Relaxed structures from a DFT study of these cases:
- the reaction Al(HCOO)2* + F* + HCOOH(g) → Al(HCOO)3* + HF(g) at a top Al atom (originally bonded to 3 F and 3 O) on fluorinated α-Al2O3(0001), with 10.2 F per nm²
- the reaction Al(HCOO)3* → Al vacancy + Al(HCOO)3(g) at a top Al atom (originally bonded to 3 F and 3 O) on fluorinated α-Al2O3(0001), with 10.2 F per nm²
- the reaction Al* + 3 F* → Al vacancy + AlF3(g) at a top Al atom (originally bonded to 3 F and 3 O) on fluorinated α-Al2O3(0001), with 10.2 F per nm²
- the reaction Al* + 3 F* + 3 HCOOH(g) → Al vacancy + Al(HCOO)3(g) + 3 HF(g) at a top Al atom (originally bonded to 3 F and 3 O) on fluorinated α-Al2O3(0001), with 10.2 F per nm²
- a top Al atom (originally bonded to 3 F and 3 O) carrying 2 HCOO (the surface has 2 F fewer) on fluorinated α-Al2O3(0001), with 10.2 F per nm²
- a top Al atom (originally bonded to 3 F and 3 O) carrying 3 HCOO (the surface has 3 F fewer) on fluorinated α-Al2O3(0001), with 10.2 F per nm²

They can include metastable forms and reference structures, such as a clean host or a free molecule. Learned potentials proposed many of the starting structures, and made any amorphous part.

A slab (Al56C3F25H3O76), relaxed in r2SCAN+rVV10 with the first 42 atoms held:
163
Lattice="12.5758 0 0 -6.2879 10.891 0 0 0 30" pbc="T T F"
F 8.126 1.446 6.001
F 3.639 3.002 6.001
F -0.848 4.56 6
F 7.23 6.113 6.001
F 2.74 7.672 6
F -1.755 9.225 6
F 6.331 10.783 6
Al 0.031 0.167 7.603
Al 8.114 1.724 7.604
Al 3.624 3.28 7.603
Al -0.867 4.836 7.604
Al 7.217 6.391 7.604
Al 2.726 7.947 7.604
Al -1.766 9.503 7.603
F 8.436 0.029 8.319
F 3.944 1.584 8.319
F -0.547 3.14 8.318
F 7.538 4.697 8.318
F 3.046 6.253 8.318
F -1.445 7.808 8.318
F 6.639 9.364 8.318
O 11.106 0.622 8.385
O 1.325 1.072 8.357
O 6.614 2.178 8.385
O 9.409 2.628 8.357
O 2.123 3.734 8.385
O 4.918 4.184 8.357
O -2.368 5.29 8.385
O 0.427 5.74 8.357
O 5.716 6.846 8.385
O -4.065 7.295 8.357
O 1.225 8.402 8.385
O 4.02 8.852 8.357
O -3.267 9.957 8.384
O -0.472 10.407 8.357
Al 5.508 1.033 9.221
Al 1.017 2.589 9.221
Al 9.102 4.145 9.221
Al 4.61 5.701 9.221
Al 0.118 7.257 9.221
Al -4.372 8.813 9.221
Al 3.712 10.369 9.221
Al 2.672 0.477 9.539
Al 10.748 2.032 9.539
Al 6.254 3.583 9.547
Al 1.763 5.133 9.549
Al -2.728 6.692 9.54
Al 5.358 8.246 9.538
Al 0.867 9.806 9.538
O 4.301 0.105 10.468
O 6.82 0.519 10.497
O 9.616 0.904 10.475
O -0.205 1.672 10.466
O 2.325 2.082 10.486
O 5.131 2.453 10.473
O 7.883 3.224 10.467
O 10.41 3.641 10.489
O 0.621 4.01 10.482
O 3.386 4.778 10.462
O 5.916 5.199 10.474
O 8.714 5.571 10.472
O -1.11 6.336 10.469
O 1.419 6.747 10.478
O 4.219 7.125 10.464
O 6.985 7.893 10.462
O -3.065 8.307 10.483
O -0.272 8.684 10.47
O 2.496 9.444 10.463
O 5.02 9.864 10.487
O -4.753 10.241 10.467
Al 0.028 0.021 11.275
Al 8.092 1.574 11.309
Al 3.612 3.124 11.315
Al -0.896 4.684 11.317
Al 7.188 6.229 11.298
Al 2.705 7.774 11.285
Al -1.782 9.347 11.283
Al 5.403 1.05 11.842
Al 0.893 2.611 11.835
Al 8.947 4.173 11.825
Al 4.467 5.692 11.825
Al -0.02 7.235 11.815
Al -4.496 8.8 11.808
Al 3.594 10.353 11.795
O 11.184 0.507 12.622
O 1.084 0.956 12.65
O 3.886 1.676 12.63
O 9.195 2.522 12.638
O 2.192 3.604 12.649
O 4.703 4.058 12.62
O 7.434 4.808 12.645
O 0.194 5.597 12.632
O 5.763 6.745 12.618
O 8.297 7.161 12.631
O 1.271 8.287 12.596
O 3.799 8.705 12.641
O 6.573 9.476 12.636
O -3.198 9.849 12.612
O 8.402 0.147 12.654
O 6.713 2.041 12.664
O -0.64 3.222 12.694
O -2.309 5.146 12.667
O 2.952 6.351 12.655
O -1.522 7.914 12.66
O -0.678 10.279 12.7
Al 2.72 0.561 13.499
Al 10.752 2.084 13.468
Al 0.96 9.892 13.496
Al 1.801 5.187 13.648
Al -2.677 6.781 13.612
Al 5.431 8.332 13.56
Al 6.295 3.665 13.652
Al 8.075 1.615 13.943
Al 3.559 3.123 13.924
Al -0.967 4.667 13.939
Al 7.093 6.248 13.885
Al 2.578 7.755 13.863
Al -1.884 9.312 13.88
Al 6.195 10.848 13.871
F 7.013 0.391 14.707
O 2.528 1.928 14.727
F 5.106 2.736 14.717
F 8.696 5.7 14.676
O 1.471 6.674 14.738
O 6.782 7.788 14.733
O -3.033 8.248 14.742
O 2.222 9.284 14.709
O 5.052 9.741 14.709
F -2.252 10.801 14.711
O 7.687 3.122 14.782
F 0.575 4.264 14.753
O 3.191 4.652 14.773
O 5.993 5.151 14.754
O -1.328 6.205 14.779
F 4.144 7.252 14.811
F -0.359 8.822 14.842
O 9.683 1.108 14.857
O -0.384 1.513 14.928
O 10.491 3.512 14.909
O -4.864 10.556 14.917
Al 3.507 10.258 15.312
Al 4.48 5.554 15.51
Al -0.027 7.11 15.508
Al -4.554 8.801 15.467
Al 1.254 1.335 15.661
Al 8.84 4.042 15.72
Al 10.883 2.113 16.135
O 9.356 2.699 16.98
F 8.408 5.051 16.977
F 4.417 5.794 17.132
F -0.006 7.28 17.138
F -4.619 8.996 17.108
O 3.45 10.055 17.103
O -0.596 3.211 17.213
O 11.288 0.727 17.321
O 1.299 2.031 17.288
C 0.526 2.962 17.691
C 4.305 10.677 17.79
C 8.789 2.501 18.192
H 8.032 3.261 18.411
H 0.895 3.577 18.515
H 4.483 10.349 18.814
O 9.09 1.596 18.917

A slab (Al56C3F25H3O76), relaxed in r2SCAN+rVV10 with the first 42 atoms held:
163
Lattice="12.5758 0 0 -6.2879 10.891 0 0 0 30" pbc="T T F"
F 8.126 1.446 6.001
F 3.639 3.002 6.001
F -0.848 4.56 6
F 7.23 6.113 6.001
F 2.74 7.672 6
F -1.755 9.225 6
F 6.331 10.783 6
Al 0.031 0.167 7.603
Al 8.114 1.724 7.604
Al 3.624 3.28 7.603
Al -0.867 4.836 7.604
Al 7.217 6.391 7.604
Al 2.726 7.947 7.604
Al -1.766 9.503 7.603
F 8.436 0.029 8.319
F 3.944 1.584 8.319
F -0.547 3.14 8.318
F 7.538 4.697 8.318
F 3.046 6.253 8.318
F -1.445 7.808 8.318
F 6.639 9.364 8.318
O 11.106 0.622 8.385
O 1.325 1.072 8.357
O 6.614 2.178 8.385
O 9.409 2.628 8.357
O 2.123 3.734 8.385
O 4.918 4.184 8.357
O -2.368 5.29 8.385
O 0.427 5.74 8.357
O 5.716 6.846 8.385
O -4.065 7.295 8.357
O 1.225 8.402 8.385
O 4.02 8.852 8.357
O -3.267 9.957 8.384
O -0.472 10.407 8.357
Al 5.508 1.033 9.221
Al 1.017 2.589 9.221
Al 9.102 4.145 9.221
Al 4.61 5.701 9.221
Al 0.118 7.257 9.221
Al -4.372 8.813 9.221
Al 3.712 10.369 9.221
Al 2.669 0.476 9.543
Al 10.751 2.03 9.539
Al 6.251 3.582 9.546
Al 1.766 5.134 9.548
Al -2.729 6.693 9.538
Al 5.358 8.247 9.54
Al 0.869 9.808 9.538
O 4.298 0.105 10.469
O 6.814 0.523 10.488
O 9.619 0.905 10.47
O -0.201 1.671 10.466
O 2.324 2.082 10.49
O 5.125 2.454 10.475
O 7.88 3.227 10.46
O 10.411 3.643 10.481
O 0.624 4.01 10.48
O 3.385 4.78 10.466
O 5.914 5.198 10.475
O 8.714 5.571 10.473
O -1.109 6.336 10.466
O 1.421 6.751 10.483
O 4.219 7.125 10.468
O 6.987 7.89 10.465
O -3.065 8.305 10.485
O -0.269 8.684 10.472
O 2.499 9.44 10.46
O 5.021 9.864 10.489
O -4.753 10.241 10.471
Al 0.025 0.021 11.289
Al 8.093 1.574 11.297
Al 3.608 3.123 11.323
Al -0.894 4.678 11.295
Al 7.186 6.227 11.297
Al 2.71 7.78 11.291
Al -1.782 9.348 11.283
Al 5.395 1.047 11.843
Al 0.889 2.607 11.844
Al 8.946 4.17 11.817
Al 4.466 5.693 11.826
Al -0.011 7.242 11.809
Al -4.494 8.8 11.812
Al 3.596 10.362 11.797
O 8.369 0.138 12.602
O 11.2 0.506 12.623
O 3.879 1.671 12.643
O 9.191 2.537 12.62
O 4.7 4.059 12.625
O 7.434 4.808 12.648
O 0.202 5.6 12.621
O 5.763 6.743 12.62
O 8.302 7.151 12.642
O 1.276 8.289 12.613
O 3.801 8.712 12.648
O 6.58 9.475 12.639
O -3.195 9.844 12.617
O 1.083 0.961 12.671
O 6.703 2.049 12.659
O -0.642 3.208 12.696
O 2.192 3.603 12.656
O -2.314 5.146 12.667
O 2.957 6.359 12.667
O -1.515 7.909 12.658
O -0.68 10.273 12.697
Al 2.712 0.551 13.525
Al 10.728 2.062 13.523
Al 0.968 9.898 13.496
Al 6.286 3.666 13.644
Al -2.671 6.777 13.601
Al 5.44 8.339 13.56
Al 1.819 5.195 13.651
Al 8.06 1.605 13.913
Al 3.548 3.109 13.937
Al -0.928 4.681 13.882
Al 7.091 6.238 13.882
Al 2.591 7.778 13.883
Al -1.878 9.308 13.874
Al 6.203 10.86 13.895
F 6.983 0.391 14.685
O 9.622 1.092 14.688
F 5.109 2.738 14.72
F 0.585 4.287 14.738
F 8.663 5.647 14.744
O 6.786 7.775 14.732
O -3.02 8.227 14.737
O 2.25 9.314 14.738
O 5.066 9.735 14.715
F -2.243 10.787 14.723
O 2.528 1.917 14.759
O 7.69 3.126 14.779
O 3.194 4.649 14.779
O 5.996 5.146 14.766
O -1.325 6.194 14.762
O 1.481 6.688 14.753
F 4.147 7.248 14.828
O -1.973 3.517 14.889
F -0.354 8.816 14.85
O -4.842 10.53 14.898
O -0.401 1.466 15.055
Al 3.54 10.351 15.278
Al -4.543 8.789 15.448
Al 4.479 5.553 15.508
Al -0.033 7.108 15.491
Al 8.963 3.933 15.624
Al 1.296 1.291 15.748
Al -1.347 2.518 16.374
F 9.392 2.559 16.758
O 0.723 2.707 16.962
O 9.32 5.046 17.032
F 4.448 5.764 17.139
F -0.131 7.233 17.132
F -4.578 8.847 17.101
O 3.657 10.372 17.082
O -1.304 4.04 17.515
O 1.795 0.936 17.563
O 11.289 1.176 17.683
C -2.175 4.935 17.68
C 10.656 0.111 17.901
C 1.275 2.026 17.899
H -1.979 5.691 18.443
H 1.3 2.398 18.925
H 4.45 10.578 18.907
